Relaxed structures from a DFT study of rutile TiO2 with 1 Al for Ti and 1 Ta for Ti in 8 formula units; lowest arrangement found, (110) film clamped to the lattice of SnO2

They can include metastable forms, forms that only their symmetry keeps from distorting, and reference structures, such as a clean host or a free molecule. Many lattices were held, and may come from another functional. Learned potentials proposed many of the starting structures, and made any amorphous part.

A crystal, started in the rutile structure (AlTaTi6O16), loosely relaxed in PBEsol while clamped as a (110) film:
{"group": "Cm", "cell": {"a": 14.515, "b": 6.272, "c": 6.758, "beta": 117.75}, "sites": [["Al", "2a", 0.3817, 0.5, 0.3633], ["O", "2a", 0.1312, 0.5, 0.8064], ["O", "2a", 0.1417, 0, 0.9326], ["O", "2a", 0.1488, 0.5, 0.4247], ["O", "2a", 0.1498, 0, 0.3616], ["O", "2a", 0.3808, 0.5, 0.6762], ["O", "2a", 0.3854, 0, 0.5758], ["O", "2a", 0.3919, 0, 0.1919], ["O", "2a", 0.3979, 0.5, 0.092], ["O", "4b", 0.0097, 0.1928, 0.507], ["O", "4b", 0.0184, 0.3018, 0.0068], ["O", "4b", 0.2671, 0.1979, 0.772], ["O", "4b", 0.2697, 0.3046, 0.2502], ["Ta", "2a", 0.2455, 0, 0.2447], ["Ti", "2a", 0.1212, 0, 0.6224], ["Ti", "2a", 0.1257, 0.5, 0.1039], ["Ti", "2a", 0.2426, 0.5, 0.711], ["Ti", "2a", 0.3738, 0, 0.8995], ["Ti", "2a", 0.4813, 0.5, 0.9672], ["Ti", "2a", 0.4942, 0, 0.519]]}

A crystal, started in the rutile structure (1 Al, 16 O, 1 Ta and 6 Ti atoms), loosely relaxed in PBEsol while clamped as a (110) film:
24
Lattice="4.4264 4.4217 -0.0295 4.7789 -4.7789 0 -4.6012 0.18 -6.408" pbc="T T T"
O 1.493 -3.292 -6.269
Ti 0.044 4.379 -6.287
Ti -0.207 0.121 -6.15
O 0.937 -0.894 -4.991
Ti 2.316 1.917 -4.998
Ti 2.17 -2.213 -4.898
O 3.636 0.692 -4.905
O 0.717 3.633 -4.754
O -0.912 0.928 -4.724
O 1.466 1.299 -3.251
O 1.427 -3.133 -3.228
O 3.127 -1.438 -3.193
O 3.21 3.014 -3.23
Ta 4.669 -0.264 -3.061
Ti -0.078 0.196 -2.956
O 3.751 -3.705 -1.79
O 5.666 -1.228 -1.831
Ti 2.425 2.261 -1.785
Al 2.321 -2.306 -1.652
O 3.707 0.729 -1.582
O 0.896 -0.871 -1.519
O 5.939 1.176 -0.093
O 3.063 3.043 -0.063
O 3.21 -1.515 -0.039

A crystal, started in the rutile structure (1 Al, 16 O, 1 Ta and 6 Ti atoms), relaxed in PBEsol while clamped as a (110) film:
24
Lattice="4.4318 4.4335 -0.0061 4.7789 -4.7789 0 -4.6039 0.1741 -6.4197" pbc="T T T"
O 3.235 -1.489 -6.359
O 1.471 -3.248 -6.32
Ti 2.235 2.204 -5.028
Ti 2.277 -2.291 -4.938
O -0.864 0.877 -4.905
O 0.809 3.612 -4.781
O 0.989 -0.98 -4.655
O 3.576 0.846 -4.63
Ti -0.044 0.065 -3.467
Ta 4.626 -0.199 -3.432
O 3.047 3.138 -3.153
O 1.576 -3.297 -3.133
O 3.301 -1.575 -3.119
O 1.299 1.387 -3.128
Ti 2.097 2.375 -1.758
Al 2.442 -2.445 -1.675
O 3.878 -3.885 -1.626
O 5.529 -1.086 -1.6
O 3.658 0.78 -1.587
O 1.017 -1.021 -1.543
Ti 0.061 -0.069 -0.401
Ti 4.467 -0.029 -0.229
O 3.29 -1.573 -0.026
O 6.008 1.146 -0.036

A crystal, started in the rutile structure (AlTaTi6O16), relaxed in r2SCAN+rVV10 while clamped as a (110) film:
{"group": "Cm", "cell": {"a": 14.465, "b": 6.267, "c": 6.731, "beta": 117.73}, "sites": [["Al", "2a", 0.3706, 0.5, 0.3797], ["O", "2a", 0.1191, 0.5, 0.4346], ["O", "2a", 0.1273, 0, 0.3326], ["O", "2a", 0.1344, 0.5, 0.8366], ["O", "2a", 0.1371, 0, 0.9282], ["O", "2a", 0.3716, 0.5, 0.6842], ["O", "2a", 0.3742, 0, 0.5691], ["O", "2a", 0.3771, 0, 0.1813], ["O", "2a", 0.3801, 0.5, 0.092], ["O", "4b", 0.0046, 0.3026, 0.9982], ["O", "4b", 0.254, 0.1962, 0.7482], ["O", "4b", 0.2561, 0.3069, 0.2638], ["O", "4b", 0.4973, 0.3072, 0.5073], ["Ta", "2a", 0.2346, 0, 0.2411], ["Ti", "2a", 0.1106, 0, 0.617], ["Ti", "2a", 0.1176, 0.5, 0.0897], ["Ti", "2a", 0.2336, 0.5, 0.7157], ["Ti", "2a", 0.3657, 0, 0.8393], ["Ti", "2a", 0.4711, 0.5, 0.9851], ["Ti", "2a", 0.4857, 0, 0.4568]]}

A crystal, started in the rutile structure (AlTaTi6O16), relaxed in LDA while clamped as a (110) film:
{"group": "Cm", "cell": {"a": 14.419, "b": 6.207, "c": 6.701, "beta": 117.69}, "sites": [["Al", "2a", 0.3705, 0.5, 0.3576], ["O", "2a", 0.1183, 0.5, 0.8018], ["O", "2a", 0.1266, 0, 0.922], ["O", "2a", 0.1375, 0.5, 0.4302], ["O", "2a", 0.1396, 0, 0.3553], ["O", "2a", 0.3742, 0.5, 0.0622], ["O", "2a", 0.3753, 0, 0.5751], ["O", "2a", 0.3765, 0, 0.1847], ["O", "2a", 0.3777, 0.5, 0.6647], ["O", "4b", 0.0058, 0.302, 0.0102], ["O", "4b", 0.2551, 0.1966, 0.7657], ["O", "4b", 0.2564, 0.3068, 0.2448], ["O", "4b", 0.4978, 0.3066, 0.4903], ["Ta", "2a", 0.2335, 0, 0.2306], ["Ti", "2a", 0.1103, 0, 0.6097], ["Ti", "2a", 0.1165, 0.5, 0.1345], ["Ti", "2a", 0.2305, 0.5, 0.7393], ["Ti", "2a", 0.365, 0, 0.8937], ["Ti", "2a", 0.469, 0.5, 0.9538], ["Ti", "2a", 0.4828, 0, 0.5135]]}
